Relaxed structures from a DFT study of Pb on Si's site at the 90° Shockley partial in Si (Fd-3m)

They can include metastable forms and reference structures, such as a clean host or a free molecule. Learned potentials proposed many of the starting structures, and made any amorphous part.

The defect in the dipole's cell (PbSi575, charge +2), relaxed in r2SCAN:
576
Lattice="18.8602 -18.9094 0.0129 21.0645 18.9094 -0.0214 0 0 15.3992" pbc="T T T"
Si 19.642 -16.149 0.019
Si 21.834 -15.349 0.019
Si 15.072 -12.993 0.015
Si 21.735 -12.99 0.013
Si 17.293 -12.2 0.016
Si 23.923 -12.163 0.012
Si 10.55 -9.86 0.017
Si 17.261 -9.833 0.012
Si 23.897 -9.82 0.008
Si 19.486 -9.052 0.01
Si 19.518 -6.689 0.011
Si 26.126 -6.701 0
Si 8.262 -5.88 0.011
Si 15.067 -5.897 0.005
Si 21.745 -5.903 0.007
Si 28.339 -5.936 0.021
Si 28.381 -3.593 0.031
Si 15.165 -3.531 0.005
Si 21.852 -3.541 0.008
Si 3.684 -2.756 0.021
Si 17.436 -2.76 0.005
Si 24.086 -2.754 -0.001
Si 17.733 -0.409 0.014
Si 1.085 0.396 0.03
Si 19.969 0.393 -0.004
Si 20.241 2.745 0.013
Si 34.056 2.707 0.034
Si 7.34 2.789 0.001
Si 13.742 2.891 0.017
Si 22.481 3.542 0.018
Si 15.951 3.6 0.007
Si 36.255 3.551 0.017
Si 29.369 5.832 0.017
Si 16.017 5.936 0.009
Si 22.618 5.903 0.004
Si 31.612 6.648 0.001
Si 18.227 6.705 0.003
Si 24.864 6.677 0.004
Si 24.895 9.048 0.004
Si 11.644 9.06 -0.01
Si 18.252 9.054 0.006
Si 13.852 9.821 0.024
Si 20.46 9.845 -0.001
Si 27.122 9.852 0.027
Si 20.426 12.204 -0.002
Si 27.102 12.222 0.009
Si 16.027 12.932 -0.009
Si 22.636 12.993 -0.004
Si 22.538 15.354 -0.006
Si 18.11 16.13 -0.008
Si 3.348 -0.397 0.081
Si 7.63 0.427 0.072
Si 29.344 3.429 0.087
Si 13.828 12.155 0.057
Si 30.598 -2.878 0.169
Si 13.347 0.609 0.263
Si 31.145 -0.646 0.694
Si 11.133 0.614 1.255
Si 33.352 -0.618 1.675
Si 11.718 -3.426 1.806
Si 10.575 2.864 1.76
Si 18.54 -15.344 1.949
Si 18.422 -12.985 1.939
Si 25.023 -12.96 1.923
Si 13.897 -12.254 1.938
Si 20.631 -12.198 1.936
Si 13.892 -9.861 1.929
Si 20.596 -9.839 1.933
Si 27.186 -9.821 1.907
Si 16.13 -9.063 1.938
Si 29.406 -9.098 1.926
Si 9.432 -9.04 1.943
Si 22.805 -9.042 1.933
Si 29.401 -6.779 1.933
Si 16.164 -6.686 1.941
Si 22.834 -6.69 1.932
Si 9.436 -6.636 1.931
Si 18.41 -5.909 1.936
Si 25.049 -5.91 1.925
Si 11.687 -5.825 1.869
Si 25.14 -3.556 1.927
Si 18.516 -3.543 1.94
Si 33.754 -2.908 1.934
Si 20.766 -2.754 1.929
Si 14.053 -2.704 1.909
Si 21.044 -0.4 1.912
Si 27.613 -0.429 1.879
Si 23.315 0.388 1.86
Si 37.717 0.402 1.919
Si 23.619 2.739 1.916
Si 4.079 2.761 1.933
Si 16.957 2.752 1.94
Si 32.739 3.386 1.933
Si 19.179 3.542 1.938
Si 25.915 3.489 1.909
Si 6.232 3.606 1.905
Si 12.709 3.727 1.92
Si 32.723 5.801 1.921
Si 19.298 5.899 1.93
Si 25.992 5.867 1.918
Si 12.734 6.034 1.931
Si 14.95 6.733 1.933
Si 21.522 6.695 1.928
Si 8.344 6.765 1.863
Si 28.268 9.033 1.937
Si 14.956 9.061 1.944
Si 21.558 9.057 1.928
Si 17.157 9.841 1.93
Si 23.783 9.844 1.927
Si 17.121 12.186 1.93
Si 23.759 12.212 1.925
Si 19.315 12.985 1.924
Si 25.98 13.016 1.932
Si 19.213 15.338 1.918
Si 21.402 16.141 1.918
Si 21.086 18.502 1.928
Si 16.34 -16.145 1.951
Si 31.599 -6.025 2.024
Si 4.834 -3.529 1.952
Si 27.357 -2.787 1.957
Si 7.06 -2.706 1.957
Si 14.525 -0.376 2.01
Si 4.481 0.413 2
Si 16.741 0.396 1.962
Si 28.253 6.63 1.956
Si 31.58 -3.704 2.097
Si 6.792 -0.341 2.107
Si 30.386 2.644 2.057
Si 29.81 0.335 2.328
Si 11.23 -0.344 3.461
Si 34.26 0.335 3.685
Si 9.47 3.681 3.696
Si 26.09 -9.071 3.838
Si 12.775 -9.032 3.846
Si 26.093 -6.742 3.85
Si 12.791 -6.633 3.824
Si 24.073 -2.76 3.847
Si 10.658 -2.651 3.753
Si 24.294 -0.404 3.82
Si 36.571 -0.417 3.789
Si 1.107 0.405 3.849
Si 26.513 0.367 3.772
Si 33.992 2.703 3.829
Si 13.677 2.779 3.827
Si 22.521 3.536 3.841
Si 36.217 3.532 3.837
Si 22.632 5.903 3.846
Si 9.449 6.005 3.765
Si 24.878 6.681 3.841
Si 24.914 9.059 3.845
Si 20.417 12.195 3.849
Si 27.149 12.254 3.847
Si 22.625 12.983 3.847
Si 22.521 15.343 3.842
Si 18.112 16.143 3.84
Si 19.657 -16.144 3.871
Si 21.844 -15.343 3.871
Si 15.064 -13.01 3.858
Si 21.733 -12.99 3.862
Si 17.288 -12.213 3.861
Si 23.928 -12.195 3.857
Si 10.547 -9.871 3.862
Si 17.26 -9.846 3.858
Si 23.889 -9.85 3.855
Si 19.485 -9.061 3.857
Si 19.519 -6.698 3.856
Si 28.309 -6.042 3.853
Si 15.051 -5.872 3.863
Si 21.743 -5.906 3.854
Si 8.324 -5.803 3.864
Si 28.33 -3.735 3.863
Si 34.819 -3.618 3.885
Si 15.125 -3.495 3.869
Si 21.848 -3.548 3.851
Si 8.311 -3.389 3.854
Si 3.658 -2.761 3.865
Si 17.417 -2.746 3.865
Si 3.336 -0.403 3.872
Si 17.72 -0.396 3.922
Si 13.425 0.422 3.901
Si 19.99 0.392 3.87
Si 20.27 2.746 3.853
Si 26.984 2.696 3.874
Si 7.295 2.891 3.857
Si 15.89 3.55 3.856
Si 29.356 5.822 3.913
Si 15.992 5.902 3.859
Si 31.608 6.634 3.853
Si 18.208 6.684 3.852
Si 11.643 6.769 3.852
Si 18.239 9.036 3.852
Si 11.638 9.088 3.859
Si 13.861 9.805 3.878
Si 20.448 9.835 3.852
Si 27.152 9.86 3.854
Si 13.847 12.125 3.91
Si 16.025 12.949 3.864
Si 30.466 -2.877 4.025
Si 29.322 3.422 3.983
Si 7.702 0.602 4.123
Si 29.907 -0.626 4.531
Si 9.905 0.604 5.123
Si 27.691 -0.619 5.52
Si 10.444 2.848 5.629
Si 11.708 -3.436 5.738
Si 33.414 -0.434 5.715
Si 37.703 0.394 5.708
Si 8.358 6.746 5.715
Si 21.105 18.509 5.745
Si 16.313 -16.154 5.781
Si 18.52 -15.356 5.789
Si 18.411 -12.995 5.789
Si 25.022 -12.945 5.796
Si 13.94 -12.207 5.782
Si 20.622 -12.208 5.788
Si 13.913 -9.83 5.769
Si 20.585 -9.85 5.785
Si 27.193 -9.83 5.76
Si 22.794 -9.061 5.778
Si 29.401 -9.068 5.793
Si 9.43 -9.046 5.787
Si 16.147 -9.049 5.78
Si 16.178 -6.681 5.777
Si 22.815 -6.713 5.781
Si 29.397 -6.747 5.801
Si 9.434 -6.646 5.784
Si 31.607 -6.014 5.839
Si 18.421 -5.908 5.779
Si 25.026 -5.945 5.774
Si 11.68 -5.833 5.762
Si 25.087 -3.609 5.777
Si 4.818 -3.545 5.779
Si 18.53 -3.547 5.779
Si 27.297 -2.901 5.767
Si 20.778 -2.754 5.777
Si 33.705 -2.798 5.784
Si 7.031 -2.707 5.77
Si 14.014 -2.698 5.816
Si 21.062 -0.402 5.788
Si 4.32 0.408 5.824
Si 16.581 0.402 5.843
Si 23.3 0.4 5.768
Si 16.945 2.746 5.78
Si 4.082 2.773 5.785
Si 23.596 2.752 5.778
Si 19.176 3.534 5.768
Si 25.872 3.525 5.778
Si 32.864 3.506 5.783
Si 6.241 3.629 5.802
Si 12.655 3.581 5.755
Si 12.702 5.925 5.763
Si 19.296 5.896 5.775
Si 25.975 5.893 5.778
Si 32.784 5.88 5.772
Si 14.916 6.69 5.785
Si 21.523 6.686 5.77
Si 28.23 6.666 5.808
Si 14.939 9.029 5.802
Si 21.558 9.049 5.772
Si 28.259 9.053 5.786
Si 17.148 9.811 5.778
Si 23.783 9.832 5.77
Si 17.124 12.154 5.776
Si 23.755 12.201 5.768
Si 19.311 12.984 5.773
Si 25.973 13.002 5.765
Si 19.216 15.344 5.767
Si 21.408 16.145 5.768
Si 31.583 -3.695 5.891
Si 6.527 -0.373 5.884
Si 14.26 -0.338 5.946
Si 30.636 2.676 5.868
Si 31.229 0.366 6.173
Si 9.813 -0.375 7.309
Si 26.772 0.327 7.534
Si 10.411 -2.681 7.595
Si 24.449 -0.412 7.637
Si 34.521 0.368 7.603
Si 9.466 3.674 7.588
Si 9.441 5.996 7.642
Si 19.641 -16.148 7.719
Si 21.833 -15.349 7.72
Si 15.072 -12.993 7.712
Si 21.735 -12.989 7.713
Si 17.293 -12.201 7.715
Si 23.923 -12.163 7.711
Si 10.549 -9.861 7.714
Si 17.261 -9.834 7.711
Si 23.897 -9.82 7.707
Si 12.784 -9.052 7.696
Si 19.486 -9.053 7.709
Si 26.106 -9.041 7.684
Si 12.813 -6.667 7.673
Si 19.517 -6.69 7.71
Si 26.126 -6.701 7.699
Si 8.262 -5.879 7.707
Si 15.067 -5.898 7.704
Si 21.744 -5.903 7.706
Si 28.34 -5.936 7.72
Si 28.384 -3.593 7.728
Si 34.806 -3.635 7.686
Si 8.187 -3.507 7.697
Si 15.164 -3.532 7.703
Si 21.851 -3.542 7.707
Si 3.684 -2.756 7.72
Si 17.436 -2.76 7.702
Si 24.085 -2.756 7.699
Si 17.732 -0.409 7.71
Si 36.728 -0.413 7.663
Si 1.085 0.396 7.731
Si 19.967 0.393 7.689
Si 20.241 2.745 7.697
Si 27.022 2.687 7.664
Si 34.048 2.708 7.697
Si 7.341 2.789 7.703
Si 13.742 2.891 7.716
Si 29.338 3.428 7.71
Si 22.481 3.543 7.688
Si 15.951 3.6 7.705
Si 36.249 3.552 7.694
Si 29.366 5.831 7.719
Si 16.017 5.936 7.71
Si 22.617 5.903 7.7
Si 31.611 6.647 7.694
Si 11.647 6.738 7.683
Si 18.227 6.705 7.702
Si 24.862 6.678 7.703
Si 24.895 9.049 7.701
Si 11.644 9.06 7.691
Si 18.252 9.054 7.705
Si 13.852 9.822 7.725
Si 20.46 9.845 7.698
Si 27.122 9.852 7.7
Si 20.426 12.204 7.697
Si 27.102 12.222 7.694
Si 16.024 12.938 7.689
Si 22.636 12.993 7.695
Si 22.538 15.355 7.694
Si 18.107 16.131 7.69
Si 30.603 -2.88 7.847
Si 3.348 -0.397 7.781
Si 7.63 0.427 7.773
Si 13.828 12.155 7.759
Si 13.347 0.609 7.962
Si 31.141 -0.643 8.348
Si 11.134 0.614 8.955
Si 33.341 -0.61 9.362
Si 11.72 -3.423 9.505
Si 10.577 2.865 9.46
Si 16.325 -16.146 9.642
Si 18.529 -15.346 9.645
Si 18.419 -12.987 9.638
Si 25.023 -12.959 9.623
Si 13.896 -12.254 9.636
Si 20.628 -12.199 9.636
Si 13.892 -9.859 9.628
Si 20.595 -9.84 9.632
Si 27.186 -9.82 9.607
Si 16.131 -9.063 9.637
Si 29.407 -9.096 9.626
Si 9.434 -9.031 9.638
Si 22.804 -9.044 9.633
Si 29.401 -6.777 9.633
Si 16.164 -6.685 9.64
Si 22.833 -6.691 9.631
Si 9.438 -6.629 9.628
Si 18.409 -5.91 9.635
Si 25.049 -5.912 9.623
Si 11.689 -5.82 9.567
Si 25.14 -3.559 9.626
Si 4.835 -3.532 9.649
Si 18.513 -3.544 9.638
Si 33.75 -2.899 9.63
Si 20.762 -2.756 9.627
Si 14.056 -2.701 9.607
Si 21.036 -0.402 9.608
Si 27.613 -0.43 9.579
Si 23.303 0.384 9.555
Si 37.71 0.402 9.616
Si 30.484 2.57 9.575
Si 23.581 2.741 9.596
Si 4.077 2.76 9.635
Si 16.963 2.752 9.636
Si 32.773 3.381 9.602
Si 19.187 3.541 9.631
Si 25.858 3.493 9.58
Si 6.231 3.607 9.605
Si 12.712 3.727 9.62
Si 32.72 5.802 9.614
Si 19.299 5.899 9.628
Si 25.986 5.874 9.621
Si 12.735 6.034 9.631
Si 14.951 6.734 9.634
Si 21.522 6.694 9.626
Si 28.237 6.682 9.629
Si 8.344 6.766 9.563
Si 14.956 9.063 9.646
Si 21.56 9.057 9.627
Si 28.258 9.068 9.617
Si 17.157 9.842 9.629
Si 23.784 9.845 9.624
Si 17.12 12.188 9.627
Si 23.759 12.212 9.623
Si 19.315 12.985 9.623
Si 25.982 13.012 9.626
Si 19.211 15.339 9.616
Si 21.401 16.142 9.616
Si 21.081 18.502 9.626
Si 31.596 -6.013 9.722
Si 27.359 -2.789 9.655
Si 7.061 -2.706 9.656
Si 14.527 -0.374 9.709
Si 4.48 0.413 9.701
Si 16.744 0.397 9.66
Si 31.574 -3.689 9.793
Si 6.792 -0.341 9.807
Si 29.825 0.314 10
Si 11.233 -0.343 11.161
Si 34.25 0.33 11.383
Si 9.471 3.681 11.395
Si 26.09 -9.069 11.538
Si 12.79 -9.009 11.545
Si 26.094 -6.74 11.55
Si 12.8 -6.617 11.523
Si 24.054 -2.786 11.545
Si 10.66 -2.649 11.453
Si 24.253 -0.441 11.517
Si 36.565 -0.418 11.486
Si 26.459 0.308 11.466
Si 1.104 0.404 11.548
Si 33.987 2.696 11.529
Si 13.683 2.779 11.527
Si 22.514 3.538 11.542
Si 36.211 3.529 11.536
Si 22.629 5.904 11.546
Si 9.449 6.006 11.465
Si 24.873 6.687 11.541
Si 31.638 6.683 11.549
Si 24.913 9.065 11.545
Si 20.417 12.194 11.548
Si 27.148 12.259 11.546
Si 22.626 12.984 11.546
Si 22.52 15.343 11.541
Si 18.111 16.144 11.539
Si 19.648 -16.145 11.569
Si 21.838 -15.344 11.57
Si 15.06 -13.012 11.557
Si 21.732 -12.99 11.562
Si 17.284 -12.216 11.56
Si 23.927 -12.195 11.557
Si 10.568 -9.835 11.561
Si 17.257 -9.849 11.558
Si 23.889 -9.849 11.555
Si 19.482 -9.066 11.556
Si 19.513 -6.705 11.555
Si 28.31 -6.038 11.553
Si 15.058 -5.863 11.562
Si 21.736 -5.916 11.554
Si 8.325 -5.801 11.563
Si 28.333 -3.73 11.564
Si 21.832 -3.563 11.55
Si 34.818 -3.617 11.58
Si 15.129 -3.489 11.569
Si 8.312 -3.388 11.554
Si 3.659 -2.765 11.564
Si 17.419 -2.743 11.565
Si 3.335 -0.405 11.571
Si 17.721 -0.394 11.621
Si 13.428 0.423 11.601
Si 19.99 0.393 11.57
Si 26.757 2.628 11.563
Si 20.267 2.747 11.554
Si 7.296 2.891 11.557
Si 15.898 3.549 11.556
Si 15.994 5.902 11.559
Si 29.359 6.041 11.604
Si 18.209 6.683 11.551
Si 11.644 6.77 11.552
Si 18.241 9.036 11.551
Si 11.639 9.09 11.559
Si 13.859 9.812 11.578
Si 20.45 9.835 11.551
Si 27.151 9.869 11.554
Si 13.843 12.135 11.61
Si 16.025 12.95 11.562
Si 30.466 -2.861 11.727
Pb 29.296 3.415 11.72
Si 7.703 0.602 11.822
Si 29.911 -0.603 12.235
Si 9.906 0.605 12.822
Si 27.689 -0.611 13.217
Si 10.445 2.848 13.328
Si 11.71 -3.433 13.439
Si 33.436 -0.452 13.424
Si 37.698 0.393 13.407
Si 8.358 6.747 13.414
Si 21.102 18.51 13.444
Si 16.302 -16.155 13.487
Si 18.512 -15.358 13.491
Si 18.409 -12.996 13.488
Si 25.022 -12.944 13.495
Si 13.94 -12.205 13.483
Si 20.62 -12.209 13.487
Si 20.584 -9.851 13.485
Si 13.915 -9.827 13.469
Si 27.194 -9.829 13.46
Si 22.793 -9.062 13.479
Si 29.401 -9.066 13.493
Si 9.432 -9.038 13.49
Si 16.149 -9.048 13.481
Si 16.178 -6.679 13.478
Si 22.815 -6.713 13.481
Si 29.398 -6.744 13.501
Si 9.436 -6.64 13.486
Si 31.605 -6.002 13.542
Si 18.421 -5.908 13.48
Si 25.027 -5.945 13.475
Si 11.683 -5.828 13.463
Si 25.088 -3.608 13.477
Si 4.819 -3.547 13.481
Si 18.528 -3.547 13.48
Si 27.299 -2.895 13.467
Si 20.775 -2.756 13.478
Si 33.714 -2.81 13.489
Si 7.031 -2.708 13.47
Si 14.017 -2.696 13.517
Si 21.056 -0.404 13.491
Si 4.32 0.407 13.523
Si 16.584 0.403 13.544
Si 23.292 0.397 13.471
Si 16.95 2.746 13.484
Si 4.08 2.773 13.483
Si 23.561 2.754 13.498
Si 19.183 3.534 13.475
Si 25.819 3.527 13.503
Si 32.913 3.512 13.514
Si 6.24 3.629 13.5
Si 12.658 3.581 13.454
Si 12.703 5.925 13.463
Si 19.297 5.896 13.477
Si 25.973 5.897 13.473
Si 32.783 5.887 13.477
Si 14.917 6.69 13.484
Si 21.524 6.685 13.472
Si 28.218 6.715 13.53
Si 14.939 9.031 13.499
Si 21.559 9.049 13.474
Si 28.249 9.088 13.505
Si 17.148 9.811 13.476
Si 23.784 9.834 13.472
Si 17.124 12.154 13.473
Si 23.755 12.201 13.469
Si 19.311 12.984 13.472
Si 25.975 12.997 13.471
Si 19.216 15.344 13.466
Si 21.408 16.145 13.467
Si 31.579 -3.678 13.598
Si 6.527 -0.374 13.583
Si 14.263 -0.336 13.647
Si 30.759 2.61 13.769
Si 31.258 0.31 13.918
Si 9.812 -0.375 15.008
Si 26.772 0.33 15.234
Si 10.41 -2.681 15.296
Si 24.45 -0.411 15.336
Si 34.526 0.365 15.313
Si 9.466 3.674 15.286
Si 9.441 5.996 15.341
Si 12.785 -9.051 15.397
Si 26.106 -9.041 15.384
Si 12.813 -6.666 15.374
Si 34.813 -3.643 15.39
Si 8.186 -3.508 15.399
Si 36.733 -0.414 15.368
Si 27.027 2.689 15.359
Si 11.647 6.738 15.382
